Relaxed structures from a DFT study of these cases:
- tetraisopropoxohafnium adsorbed on amorphous Si3N4 with 4.3 NH2 and 4.3 NH per nm²
- the reaction N-H* + Hf(OiPr)4 → N-Hf(OiPr)3* + iPrOH (Hf(OiPr)4 = tetraisopropoxohafnium) on amorphous Si3N4 with 4.3 NH2 and 4.3 NH per nm²

They can include metastable forms and reference structures, such as a clean host or a free molecule. Learned potentials proposed many of the starting structures, and made any amorphous part.

A slab (C9H76HfN92O3Si62), relaxed in r2SCAN+rVV10 with the first 78 atoms held:
243
Lattice="14.8504 0 0 -0.2059 15.6823 0 0 0 32.5" pbc="T T F"
H 13.02 4.703 6
H 5.492 12.544 6
H 11.577 2.737 6.169
H 2.224 5.796 6.18
H 4.048 10.578 6.169
H 9.546 13.637 6.18
H 4.895 0.087 6.398
H 6.408 2.757 6.418
H 12.217 7.928 6.398
H 13.73 10.598 6.418
H 0.223 4.558 6.589
H 7.545 12.399 6.589
H 4.157 3.87 6.727
H 11.479 11.711 6.727
H 0.017 7.137 6.786
H 7.34 14.978 6.786
Si 12.192 3.86 6.898
Si 4.664 11.701 6.898
H 9.923 7.277 7.009
H 2.395 15.118 7.009
H 13.265 0.943 7.179
H 5.736 8.784 7.179
N 12.342 7.451 7.282
N 4.814 15.292 7.282
H 1.965 1.413 7.474
N 8.97 2.868 7.483
N 0.587 4.529 7.536
Si 2.178 5.07 7.478
H 9.287 9.254 7.474
N 1.441 10.709 7.483
N 7.909 12.37 7.536
Si 9.501 12.911 7.478
N 3.631 4.099 7.553
H 8.647 6.42 7.608
H 5.314 6.986 7.606
N 10.953 11.94 7.553
H 1.118 14.262 7.608
H 12.636 14.827 7.606
Si 7.124 2.7 7.714
N 10.98 4.927 7.706
Si 14.446 10.541 7.714
N 3.452 12.768 7.706
N 5.484 6.014 7.828
N 12.807 13.855 7.828
Si 10.975 6.671 7.867
Si 13.918 7.426 7.882
Si 3.447 14.512 7.867
Si 6.389 15.267 7.882
N 8.33 5.551 8.019
N 0.802 13.392 8.019
N 13.073 3.293 8.275
N 5.545 11.134 8.275
N 2.119 1.667 8.433
Si 9.514 4.366 8.401
N 9.441 9.508 8.433
Si 1.986 12.207 8.401
N 6.909 1.189 8.522
Si 13.011 1.568 8.501
N 14.232 9.03 8.522
Si 5.483 9.409 8.501
Si 4.238 5.205 8.707
Si 11.56 13.046 8.707
Si 14.318 4.451 8.774
Si 6.811 5.541 8.783
N 2.79 6.118 8.839
Si 6.79 12.292 8.774
Si 14.133 13.382 8.783
N 10.112 13.959 8.839
Si 9.845 1.893 8.914
N 6.641 3.792 8.904
Si 2.317 9.735 8.914
N 13.963 11.633 8.904
N 11.346 1.037 8.985
N 3.818 8.878 8.985
N 14.023 6.166 9.137
N 6.495 14.007 9.137
N 10.729 7.092 9.543
N 3.201 14.934 9.543
Si 3.139 1.026 9.629
N 14.389 1.17 9.559
Si 0.964 2.195 9.614
Si 10.461 8.867 9.629
N 6.86 9.01 9.561
Si 8.285 10.035 9.617
N 9.851 3.392 9.785
Si 2.902 7.545 9.84
N 2.334 11.233 9.788
Si 10.224 15.387 9.839
N 9.028 0.71 9.894
N 1.5 8.551 9.891
N 4.622 1.686 9.999
Si 5.542 3.099 10.039
N 0.456 3.792 9.988
N 11.945 9.525 9.998
Si 12.865 10.936 10.039
N 7.773 11.634 9.996
Si 7.382 1.086 10.217
Si 14.704 8.924 10.217
N 4.678 4.536 10.344
N 6.419 6.387 10.318
N 12.001 12.376 10.344
N 13.741 14.229 10.313
N 2.147 1.865 10.81
Si 13.798 6.341 10.825
N 9.471 9.709 10.809
Si 6.274 14.184 10.823
Si 14.515 0.031 10.89
Si 6.986 7.873 10.899
N 6.782 2.482 11.1
Si 11.023 6.257 11.103
N 14.109 10.322 11.097
Si 3.5 14.099 11.099
N 6.36 0.111 11.253
N 12.509 5.322 11.277
N 13.678 7.951 11.253
N 4.984 13.165 11.269
Si 10.177 3.415 11.443
Si 5.715 5.374 11.515
N 3.518 7.371 11.46
Si 2.659 11.258 11.451
Si 13.046 13.211 11.509
N 10.841 15.212 11.461
Si 4.933 1.017 11.614
Si 0.714 4.345 11.608
N 0.391 5.974 11.59
N 8.425 7.31 11.624
Si 12.25 8.855 11.615
Si 8.031 12.182 11.621
N 7.72 13.818 11.593
N 0.899 15.153 11.615
N 11.703 2.648 11.789
N 9.953 5.092 11.76
N 4.185 10.505 11.833
N 2.43 12.938 11.758
N 11.077 7.671 12.142
N 3.553 15.514 12.138
N 2.313 4.331 12.231
N 9.634 12.172 12.244
N 13.688 0.746 12.26
Si 11.937 0.951 12.265
Si 2.696 2.669 12.259
N 6.161 8.588 12.266
Si 4.41 8.789 12.276
Si 10.015 10.504 12.265
Si 12.731 3.954 12.384
N 7.161 4.757 12.379
Si 8.52 5.783 12.431
Si 5.214 11.823 12.399
N 14.492 12.598 12.366
Si 0.994 13.626 12.422
N 9.08 2.659 12.517
Si 7.441 3.074 12.545
N 14.406 3.451 12.55
H 0.554 6.457 12.47
N 1.558 10.498 12.517
Si -0.08 10.914 12.539
Si 10.431 13.765 12.545
H 7.852 14.303 12.473
N 4.34 2.334 12.59
Si 3.094 5.932 12.552
N 11.662 10.173 12.588
N 6.876 11.305 12.58
Si 2.153 0.114 12.834
Si 9.468 7.957 12.846
N 4.747 5.663 12.905
N 12.083 13.507 12.899
Si 14.72 1.876 13.186
H 9.479 2.04 13.211
Si 7.168 9.722 13.226
H 1.967 9.9 13.226
N 1.627 1.698 13.319
N 8.944 9.543 13.319
H 12.135 10.461 13.439
H 4.804 2.606 13.45
H 5.078 5.181 13.729
H 12.419 13.033 13.725
N 2.093 6.481 13.821
N 9.475 14.324 13.847
N 11.343 0.982 13.9
N 9.009 6.635 13.884
N 3.802 8.767 13.907
N 1.475 14.483 13.876
N 6.745 2.509 14.036
N 12.335 4.334 13.998
N 14.062 10.368 14.026
N 4.792 12.417 13.959
H 11.426 4.773 14.118
H 3.872 12.817 14.075
H 6.828 1.52 14.24
H 2.15 7.421 14.179
H 14.102 9.376 14.223
H 9.498 15.274 14.177
H 11.495 1.867 14.374
H 1.628 5.819 14.431
H 4.035 7.921 14.417
H 4.212 9.539 14.425
H 8.943 13.683 14.411
H 11.557 0.208 14.516
H 9.594 6.25 14.612
H 2.043 14.101 14.618
H 5.046 11.839 14.748
H 7.048 3.03 14.85
H 12.392 7.418 14.785
N 6.523 9.655 14.832
H 14.39 10.866 14.844
N 14.171 1.847 14.861
H 3.093 3.849 15.043
H 13.425 1.189 15.051
H 6.376 8.709 15.162
H 0.105 1.589 15.453
H 7.123 10.121 15.503
Hf 13.464 4.016 15.705
O 0.594 4.26 15.783
C 12.647 7.811 15.773
H 13.732 7.947 15.826
H 12.162 8.783 15.898
C 2.977 4.09 16.101
H 9.925 2.596 16.228
H 3.111 5.168 16.227
H 1.545 2.567 16.468
H 10.357 4.3 16.472
C 1.597 3.666 16.578
O 12.836 5.594 16.624
H 3.755 3.571 16.665
H 11.136 6.704 16.821
O 12.508 2.756 16.881
C 12.231 6.833 16.862
C 10.175 3.351 16.981
H 9.316 3.478 17.645
H 10.909 0.827 17.795
C 11.413 2.92 17.758
C 1.375 4.011 18.045
H 1.407 5.095 18.176
C 12.606 7.329 18.249
H 13.686 7.478 18.307
H 0.397 3.657 18.381
C 11.179 1.616 18.503
H 11.658 3.711 18.484
H 12.109 8.274 18.476
H 2.139 3.557 18.68
H 12.085 1.31 19.027
H 12.32 6.595 19.003
H 10.372 1.719 19.231

A slab (C9H76HfN92O3Si62), relaxed in r2SCAN+rVV10 with the first 78 atoms held:
243
Lattice="14.8504 0 0 -0.2059 15.6823 0 0 0 32.5" pbc="T T F"
H 13.02 4.703 6
H 5.492 12.544 6
H 11.577 2.737 6.169
H 2.224 5.796 6.18
H 4.048 10.578 6.169
H 9.546 13.637 6.18
H 4.895 0.087 6.398
H 6.408 2.757 6.418
H 12.217 7.928 6.398
H 13.73 10.598 6.418
H 0.223 4.558 6.589
H 7.545 12.399 6.589
H 4.157 3.87 6.727
H 11.479 11.711 6.727
H 0.017 7.137 6.786
H 7.34 14.978 6.786
Si 12.192 3.86 6.898
Si 4.664 11.701 6.898
H 9.923 7.277 7.009
H 2.395 15.118 7.009
H 13.265 0.943 7.178
H 5.736 8.784 7.178
N 12.342 7.451 7.282
N 4.814 15.292 7.282
H 1.965 1.413 7.474
N 8.97 2.868 7.483
N 0.587 4.529 7.536
Si 2.178 5.07 7.478
H 9.287 9.254 7.474
N 1.441 10.709 7.483
N 7.909 12.37 7.536
Si 9.501 12.911 7.478
N 3.631 4.099 7.553
H 8.647 6.42 7.608
H 5.314 6.986 7.606
N 10.953 11.94 7.553
H 1.118 14.262 7.608
H 12.636 14.827 7.606
Si 7.124 2.7 7.714
N 10.98 4.927 7.706
Si 14.446 10.541 7.714
N 3.452 12.768 7.706
N 5.484 6.014 7.828
N 12.807 13.855 7.828
Si 10.975 6.671 7.867
Si 13.918 7.426 7.882
Si 3.447 14.512 7.867
Si 6.389 15.267 7.882
N 8.33 5.551 8.019
N 0.802 13.392 8.019
N 13.073 3.293 8.275
N 5.545 11.134 8.275
N 2.119 1.667 8.433
Si 9.514 4.366 8.401
N 9.441 9.508 8.433
Si 1.986 12.207 8.401
N 6.909 1.189 8.522
Si 13.011 1.568 8.501
N 14.232 9.03 8.522
Si 5.483 9.41 8.501
Si 4.238 5.205 8.708
Si 11.56 13.046 8.708
Si 14.318 4.451 8.774
Si 6.811 5.541 8.783
N 2.79 6.118 8.839
Si 6.79 12.292 8.774
Si 14.133 13.382 8.783
N 10.112 13.959 8.839
Si 9.845 1.893 8.914
N 6.641 3.792 8.904
Si 2.317 9.734 8.914
N 13.964 11.633 8.904
N 11.346 1.037 8.985
N 3.818 8.878 8.985
N 14.023 6.166 9.137
N 6.495 14.007 9.137
N 10.729 7.092 9.543
N 3.201 14.934 9.543
Si 3.139 1.026 9.629
N 14.389 1.171 9.56
Si 0.965 2.196 9.614
Si 10.46 8.867 9.629
N 6.86 9.01 9.562
Si 8.285 10.035 9.617
N 9.85 3.392 9.785
Si 2.903 7.545 9.84
N 2.334 11.232 9.788
Si 10.224 15.386 9.838
N 9.028 0.71 9.893
N 1.5 8.55 9.891
N 4.623 1.685 9.998
Si 5.542 3.098 10.039
N 0.457 3.794 9.989
N 11.945 9.524 9.998
Si 12.865 10.936 10.039
N 7.773 11.634 9.997
Si 7.382 1.086 10.217
Si 14.704 8.924 10.217
N 4.678 4.536 10.345
N 6.421 6.386 10.317
N 12.001 12.376 10.344
N 13.74 14.229 10.313
N 2.148 1.867 10.81
Si 13.797 6.341 10.824
N 9.471 9.709 10.809
Si 6.274 14.184 10.823
Si 14.515 0.031 10.89
Si 6.986 7.873 10.9
N 6.783 2.482 11.1
Si 11.024 6.257 11.103
N 14.108 10.322 11.097
Si 3.5 14.099 11.098
N 6.36 0.111 11.253
N 12.51 5.321 11.278
N 13.679 7.951 11.254
N 4.984 13.165 11.268
Si 10.177 3.415 11.442
Si 2.659 11.258 11.45
Si 5.717 5.373 11.514
N 3.518 7.37 11.46
Si 13.046 13.211 11.509
N 10.841 15.211 11.46
Si 4.932 1.016 11.614
Si 0.714 4.344 11.609
N 0.393 5.975 11.591
N 8.425 7.31 11.625
Si 12.251 8.856 11.615
Si 8.03 12.182 11.621
N 7.72 13.817 11.592
N 0.899 15.153 11.614
N 11.703 2.647 11.785
N 9.954 5.092 11.759
N 4.185 10.505 11.832
N 2.43 12.937 11.757
N 11.078 7.671 12.142
N 3.553 15.513 12.137
N 2.312 4.331 12.235
N 9.634 12.172 12.245
N 13.688 0.746 12.261
Si 11.937 0.95 12.264
Si 2.697 2.669 12.262
N 6.16 8.587 12.267
Si 4.409 8.788 12.276
Si 10.014 10.503 12.266
Si 12.729 3.951 12.383
N 7.162 4.756 12.379
Si 8.521 5.783 12.43
Si 5.213 11.823 12.398
N 14.492 12.598 12.365
Si 0.994 13.625 12.421
N 9.081 2.661 12.518
Si 7.441 3.073 12.545
N 14.404 3.45 12.547
H 0.544 6.465 12.467
N 1.558 10.497 12.515
Si -0.079 10.914 12.539
Si 10.431 13.764 12.545
H 7.853 14.303 12.473
N 4.339 2.332 12.59
Si 3.096 5.929 12.554
N 11.662 10.173 12.588
N 6.876 11.304 12.58
Si 2.153 0.113 12.833
Si 9.469 7.956 12.846
N 4.75 5.663 12.902
N 12.083 13.506 12.899
Si 14.719 1.877 13.187
H 9.479 2.038 13.211
Si 7.167 9.721 13.226
H 1.97 9.903 13.228
N 1.627 1.696 13.319
N 8.944 9.542 13.319
H 4.809 2.615 13.444
H 12.135 10.463 13.438
H 5.087 5.192 13.73
H 12.42 13.033 13.725
N 2.121 6.468 13.844
N 9.474 14.327 13.844
N 11.342 0.984 13.899
N 9.01 6.634 13.885
N 3.794 8.768 13.904
N 1.475 14.482 13.875
N 6.743 2.502 14.032
N 12.324 4.325 13.998
N 14.063 10.37 14.027
N 4.791 12.418 13.958
H 11.416 4.763 14.117
H 3.872 12.819 14.073
H 6.809 1.509 14.22
H 2.118 7.42 14.171
H 14.095 9.377 14.225
H 9.505 15.276 14.176
H 11.491 1.874 14.366
H 1.538 5.826 14.369
H 4.004 7.919 14.417
H 4.21 9.534 14.426
H 8.948 13.687 14.416
H 11.564 0.216 14.518
H 9.599 6.247 14.609
H 2.042 14.101 14.619
H 5.043 11.84 14.748
H 12.444 7.447 14.782
N 6.519 9.655 14.831
H 14.392 10.866 14.845
N 14.172 1.859 14.861
H 7.057 3.004 14.854
H 13.423 1.208 15.061
H 6.368 8.708 15.161
H 0.101 1.618 15.466
H 7.116 10.12 15.505
Hf 13.477 4.035 15.697
O 0.577 4.378 15.675
H 2.605 4.523 15.777
C 12.679 7.825 15.781
H 13.765 7.943 15.864
H 12.207 8.803 15.903
H 2.051 2.172 16.13
H 10 2.449 16.406
C 1.758 4.287 16.44
H 10.346 4.183 16.549
O 12.804 5.595 16.616
H 11.12 6.733 16.771
C 12.216 6.842 16.847
O 12.589 2.775 16.93
C 1.954 2.872 16.963
C 10.237 3.252 17.11
H 1.578 6.315 17.15
H 1.103 2.578 17.589
H 2.86 2.801 17.569
C 1.723 5.314 17.561
C 11.53 2.928 17.85
H 9.401 3.365 17.804
H 11.143 0.817 18.019
H 2.651 5.305 18.138
H 0.889 5.102 18.238
C 12.555 7.319 18.25
H 13.636 7.438 18.347
H 11.762 3.768 18.523
H 12.076 8.276 18.466
C 11.4 1.656 18.671
H 12.223 6.588 18.988
H 12.344 1.427 19.166
H 10.622 1.755 19.431

A slab (H56N92Si62), relaxed in r2SCAN+rVV10 with the first 78 atoms held:
210
Lattice="14.8504 0 0 -0.2059 15.6823 0 0 0 32.5" pbc="T T F"
H 13.02 4.703 6
H 5.492 12.544 6
H 11.577 2.737 6.169
H 2.224 5.796 6.18
H 4.048 10.578 6.169
H 9.546 13.637 6.18
H 4.895 0.087 6.398
H 6.408 2.757 6.418
H 12.217 7.928 6.398
H 13.73 10.598 6.418
H 0.223 4.558 6.589
H 7.545 12.399 6.589
H 4.157 3.87 6.727
H 11.479 11.711 6.727
H 0.017 7.137 6.786
H 7.34 14.978 6.786
Si 12.192 3.86 6.898
Si 4.664 11.701 6.898
H 9.923 7.277 7.009
H 2.395 15.118 7.009
H 13.265 0.943 7.178
H 5.736 8.784 7.178
N 12.342 7.451 7.282
N 4.814 15.292 7.282
H 1.965 1.413 7.474
N 8.97 2.868 7.483
N 0.587 4.529 7.536
Si 2.178 5.07 7.478
H 9.287 9.254 7.474
N 1.441 10.709 7.483
N 7.909 12.37 7.536
Si 9.501 12.911 7.478
N 3.631 4.099 7.553
H 8.647 6.42 7.608
H 5.314 6.986 7.606
N 10.953 11.94 7.553
H 1.118 14.262 7.608
H 12.636 14.827 7.606
Si 7.124 2.7 7.714
N 10.98 4.927 7.706
Si 14.446 10.541 7.714
N 3.452 12.768 7.706
N 5.484 6.014 7.828
N 12.807 13.855 7.828
Si 10.975 6.671 7.867
Si 13.918 7.426 7.882
Si 3.447 14.512 7.867
Si 6.389 15.267 7.882
N 8.33 5.551 8.019
N 0.802 13.392 8.019
N 13.073 3.293 8.276
N 5.545 11.134 8.276
N 2.119 1.667 8.433
Si 9.514 4.366 8.401
N 9.441 9.508 8.433
Si 1.986 12.207 8.401
N 6.909 1.189 8.522
Si 13.011 1.568 8.501
N 14.232 9.03 8.522
Si 5.483 9.41 8.501
Si 4.238 5.205 8.708
Si 11.56 13.046 8.708
Si 14.318 4.451 8.774
Si 6.811 5.541 8.783
N 2.79 6.118 8.84
Si 6.79 12.292 8.774
Si 14.133 13.382 8.783
N 10.112 13.959 8.84
Si 9.845 1.893 8.914
N 6.641 3.792 8.904
Si 2.317 9.734 8.914
N 13.964 11.633 8.904
N 11.346 1.037 8.985
N 3.818 8.878 8.985
N 14.023 6.166 9.137
N 6.495 14.007 9.137
N 10.729 7.092 9.543
N 3.201 14.934 9.543
Si 3.131 1.014 9.637
N 14.396 1.106 9.566
Si 0.944 2.162 9.617
Si 10.488 8.886 9.628
N 6.858 8.99 9.567
Si 8.278 10.012 9.621
N 9.85 3.383 9.78
Si 2.891 7.548 9.841
N 2.332 11.241 9.783
Si 10.292 15.392 9.785
N 1.492 8.561 9.888
N 9.068 0.7 9.952
N 4.618 1.674 9.977
Si 5.529 3.078 10
N 0.44 3.77 9.992
N 7.775 11.618 10.018
N 11.95 9.595 10.064
Si 12.875 11.047 10.137
Si 7.394 1.043 10.212
Si 14.704 9.003 10.23
N 4.679 4.519 10.338
N 6.429 6.369 10.305
N 11.849 12.426 10.29
N 13.787 14.131 10.416
N 2.117 1.817 10.821
Si 13.844 6.379 10.827
N 9.442 9.638 10.824
Si 6.309 14.14 10.838
Si 7.004 7.843 10.905
Si 14.405 15.642 10.954
N 6.697 2.409 11.126
Si 11.055 6.239 11.092
Si 3.507 14.104 11.129
N 6.392 0.063 11.232
N 14.154 10.442 11.151
N 11.302 15.239 11.18
N 12.564 5.349 11.298
N 13.703 7.997 11.264
N 5.006 13.144 11.299
Si 12.321 13.76 11.297
Si 10.213 3.387 11.43
Si 2.654 11.217 11.439
Si 5.766 5.319 11.482
N 3.52 7.354 11.457
Si 5.018 1.06 11.61
Si 0.724 4.344 11.601
N 0.445 5.993 11.575
N 8.428 7.23 11.636
Si 12.242 8.839 11.646
N 7.753 13.748 11.642
N 10.003 5.055 11.734
Si 8.004 12.102 11.675
N 11.755 2.657 11.763
N 4.188 10.454 11.763
N 2.474 12.889 11.836
N 0.948 15.057 11.765
N 3.607 15.556 12.128
Si 12.088 0.957 12.172
N 2.335 4.309 12.2
N 11.08 7.628 12.158
N 13.812 0.787 12.274
Si 2.688 2.632 12.265
N 7.203 4.669 12.295
N 6.162 8.53 12.273
Si 4.422 8.761 12.258
Si 9.961 10.293 12.332
Si 12.767 3.952 12.373
Si 8.545 5.688 12.394
Si 5.189 11.739 12.372
N 9.536 11.926 12.444
N 9.12 2.649 12.528
Si 7.459 2.988 12.547
Si 3.139 5.887 12.518
H 0.619 6.468 12.458
N 1.609 10.327 12.455
H 7.913 14.311 12.466
N 14.429 3.492 12.591
N 6.839 11.223 12.602
N 4.339 2.311 12.662
N 11.629 10.105 12.656
Si -0.004 10.792 12.682
Si 1.127 13.579 12.682
H 4.79 3.206 12.825
Si 2.231 0.123 12.901
N 4.778 5.493 12.859
Si 9.462 7.815 12.889
N 12.098 13.352 12.929
H 9.448 1.823 13.018
N -0.06 12.449 13.085
H 2.056 9.767 13.17
Si 10.518 13.099 13.164
Si 14.762 1.911 13.289
Si 7.146 9.633 13.295
N 1.666 1.703 13.354
N 8.908 9.368 13.382
H 13.875 12.826 13.359
H 12.07 10.325 13.541
N 11.372 0.786 13.753
H 5.212 5.586 13.765
N 2.211 6.476 13.829
N 9.019 6.475 13.885
N 3.879 8.809 13.916
N 6.895 2.242 13.977
N 12.215 4.241 13.998
H 14.23 8.927 14.009
N 14.146 9.935 14.014
N 4.664 12.056 14.006
N 1.707 14.54 14.016
H 11.249 4.54 14.064
H 3.758 12.506 14.07
H 5.92 2.15 14.215
H 2.43 7.395 14.195
H 11.897 0.087 14.274
H 11.463 1.658 14.267
H 3.983 9.755 14.276
N 9.63 13.895 14.336
H 12.787 4.889 14.526
H 1.896 5.817 14.526
H 4.396 8.199 14.54
H 9.596 6.065 14.602
H 5.323 12.598 14.552
H 8.721 13.574 14.628
H 9.861 14.84 14.611
H 7.484 2.293 14.793
H 2.271 14.238 14.792
N 14.207 1.816 14.906
N 6.657 9.52 14.935
H 14.398 10.291 14.926
H 13.484 2.463 15.189
H 5.906 10.117 15.251
H 0.075 1.738 15.609
H 7.425 9.538 15.589

A slab (C12H84HfN92O4Si62), relaxed in r2SCAN+rVV10 with the first 78 atoms held:
255
Lattice="14.8504 0 0 -0.2059 15.6823 0 0 0 32.5" pbc="T T F"
H 13.02 4.703 6
H 5.492 12.544 6
H 11.577 2.737 6.169
H 2.224 5.796 6.18
H 4.048 10.578 6.169
H 9.546 13.637 6.18
H 4.895 0.087 6.398
H 6.408 2.757 6.418
H 12.217 7.928 6.398
H 13.73 10.598 6.418
H 0.223 4.558 6.589
H 7.545 12.399 6.589
H 4.157 3.87 6.727
H 11.479 11.711 6.727
H 0.017 7.137 6.786
H 7.34 14.978 6.786
Si 12.192 3.86 6.898
Si 4.664 11.701 6.898
H 9.923 7.277 7.009
H 2.395 15.118 7.009
H 13.265 0.943 7.178
H 5.736 8.784 7.178
N 12.342 7.451 7.282
N 4.814 15.292 7.282
H 1.965 1.413 7.474
N 8.97 2.868 7.483
N 0.587 4.529 7.536
Si 2.178 5.07 7.478
H 9.287 9.254 7.474
N 1.441 10.709 7.483
N 7.909 12.37 7.536
Si 9.501 12.911 7.478
N 3.631 4.099 7.553
H 8.647 6.42 7.608
H 5.314 6.986 7.606
N 10.953 11.94 7.553
H 1.118 14.262 7.608
H 12.636 14.827 7.606
Si 7.124 2.7 7.714
N 10.98 4.927 7.706
Si 14.446 10.541 7.714
N 3.452 12.768 7.706
N 5.484 6.014 7.828
N 12.807 13.855 7.828
Si 10.975 6.671 7.867
Si 13.918 7.426 7.882
Si 3.447 14.512 7.867
Si 6.389 15.267 7.882
N 8.33 5.551 8.019
N 0.802 13.392 8.019
N 13.073 3.293 8.276
N 5.545 11.134 8.276
N 2.119 1.667 8.433
Si 9.514 4.366 8.401
N 9.441 9.508 8.433
Si 1.986 12.207 8.401
N 6.909 1.189 8.522
Si 13.011 1.568 8.501
N 14.232 9.03 8.522
Si 5.483 9.41 8.501
Si 4.238 5.205 8.708
Si 11.56 13.046 8.708
Si 14.318 4.451 8.774
Si 6.811 5.541 8.783
N 2.79 6.118 8.84
Si 6.79 12.292 8.774
Si 14.133 13.382 8.783
N 10.112 13.959 8.84
Si 9.845 1.893 8.914
N 6.641 3.792 8.904
Si 2.317 9.734 8.914
N 13.964 11.633 8.904
N 11.346 1.037 8.985
N 3.818 8.878 8.985
N 14.023 6.166 9.137
N 6.495 14.007 9.137
N 10.729 7.092 9.543
N 3.201 14.934 9.543
Si 3.126 1.01 9.639
N 14.391 1.107 9.568
Si 0.943 2.161 9.616
Si 10.484 8.883 9.632
N 6.851 8.986 9.567
Si 8.273 10.001 9.609
N 9.847 3.38 9.781
Si 2.888 7.549 9.843
N 2.332 11.243 9.78
Si 10.305 15.398 9.771
N 1.487 8.559 9.88
N 9.066 0.688 9.958
N 4.611 1.68 9.985
Si 5.528 3.08 10.004
N 0.437 3.768 9.993
N 11.944 9.599 10.042
N 7.791 11.609 9.997
Si 12.869 11.04 10.114
Si 7.383 1.052 10.208
Si 14.698 8.999 10.241
N 4.681 4.522 10.34
N 6.432 6.371 10.305
N 11.839 12.423 10.293
N 13.759 14.148 10.402
N 2.109 1.81 10.822
Si 13.847 6.372 10.827
N 9.421 9.626 10.819
Si 6.28 14.138 10.846
Si 7.003 7.845 10.91
Si 14.41 15.638 10.956
N 6.714 2.422 11.117
Si 11.062 6.271 11.103
Si 3.48 14.091 11.14
N 6.377 0.071 11.213
N 14.066 10.406 11.196
N 11.271 15.219 11.202
N 12.563 5.354 11.31
N 13.7 7.982 11.256
N 4.997 13.14 11.307
Si 12.307 13.767 11.271
Si 10.216 3.404 11.428
Si 2.644 11.222 11.443
H 8.469 14.3 11.391
Si 5.767 5.325 11.482
N 3.517 7.349 11.458
Si 4.993 1.043 11.613
Si 0.725 4.335 11.604
N 0.448 5.983 11.578
N 8.427 7.235 11.643
N 10.012 5.071 11.734
Si 12.283 8.894 11.655
Si 8.016 12.085 11.657
N 7.693 13.732 11.716
N 11.752 2.657 11.756
N 4.184 10.453 11.765
N 2.46 12.888 11.85
N 0.935 15.034 11.762
N 3.592 15.544 12.135
Si 12.086 0.963 12.165
N 2.334 4.293 12.207
N 11.084 7.676 12.156
N 13.798 0.773 12.276
Si 2.678 2.611 12.273
N 7.207 4.683 12.296
N 6.157 8.527 12.278
Si 4.414 8.764 12.261
Si 9.939 10.286 12.321
Si 12.766 3.953 12.373
Si 8.551 5.698 12.398
N 1.588 10.297 12.397
Si 5.185 11.735 12.373
N 9.56 11.938 12.42
N 9.124 2.672 12.533
Si 7.459 3.004 12.538
Si 3.136 5.878 12.518
H 0.619 6.462 12.459
N 14.425 3.482 12.594
N 6.843 11.224 12.574
N 4.334 2.298 12.67
N 11.595 10.08 12.725
Si -0.002 10.848 12.708
Si 1.044 13.525 12.705
H 4.78 3.2 12.807
H 12.106 10.945 12.841
Si 2.207 0.082 12.909
N 4.776 5.481 12.859
Si 9.465 7.824 12.893
N 12.068 13.316 12.932
H 9.434 1.839 13.019
H 2.009 9.7 13.096
N -0.159 12.461 13.07
Si 14.756 1.898 13.29
Si 7.14 9.639 13.287
H 12.973 12.98 13.347
N 1.653 1.679 13.356
N 8.895 9.371 13.379
Si 10.492 12.949 13.446
H 8.551 14.273 13.371
N 11.374 0.804 13.759
H 5.209 5.598 13.762
N 2.213 6.467 13.831
N 9.034 6.479 13.889
N 3.88 8.799 13.922
H 14.331 8.874 13.935
N 6.893 2.268 13.972
N 12.203 4.23 14
N 14.229 9.878 14.007
N 4.703 12.068 14.012
N 9.396 14.224 13.955
N 1.672 14.516 14.022
H 9.845 15.163 13.958
H 11.239 4.541 14.05
H 3.822 12.564 14.089
H 11.384 1.706 14.23
H 5.912 2.174 14.188
H 2.439 7.387 14.194
H 11.954 0.191 14.33
H 3.93 9.751 14.277
H 12.77 4.885 14.526
H 1.896 5.811 14.528
H 4.42 8.214 14.55
H 5.411 12.575 14.534
H 9.621 6.071 14.6
H 7.445 2.408 14.804
H 12.41 11.359 14.774
H 2.217 14.205 14.809
N 14.174 1.797 14.905
N 6.658 9.564 14.935
H 14.521 10.182 14.925
O 10.593 12.327 15.022
H 5.94 15.404 14.976
H 13.478 2.483 15.169
H 5.866 10.136 15.196
H 10.639 9.714 15.374
H 0.047 1.732 15.605
H 7.434 9.769 15.552
C 11.722 11.554 15.594
O 7.12 14.052 15.944
C 6.147 15.081 16.005
C 11.215 10.241 16.134
Hf 8.943 13.464 16.085
H 4.493 13.682 16.102
H 12.739 13.364 16.194
H 7.861 0.899 16.38
H 12.075 9.622 16.399
H 10.399 1.648 16.567
C 12.397 12.422 16.63
C 4.871 14.551 16.639
H 4.098 15.323 16.631
C 6.911 0.567 16.802
H 11.988 0.892 16.784
H 6.213 1.408 16.809
H 10.592 10.394 17.015
H 13.269 11.898 17.026
O 8.608 11.861 17.133
O 9.835 14.776 17.119
C 11.089 1.233 17.304
H 6.685 11.282 17.508
H 11.722 12.632 17.463
H 8.203 9.292 17.618
H 5.058 14.256 17.675
H 7.087 0.258 17.837
H 11.372 2.026 17.999
C 7.65 11.344 18.036
C 10.443 0.078 18.051
C 8.066 9.951 18.476
H 9.537 0.438 18.557
H 12.092 14.813 18.595
H 7.192 13.279 18.878
H 9.01 10 19.024
H 7.309 9.51 19.128
C 11.17 15.144 19.077
C 7.495 12.287 19.219
H 10.698 14.285 19.556
H 8.447 12.377 19.748
H 11.632 0.191 19.846
H 6.742 11.92 19.92
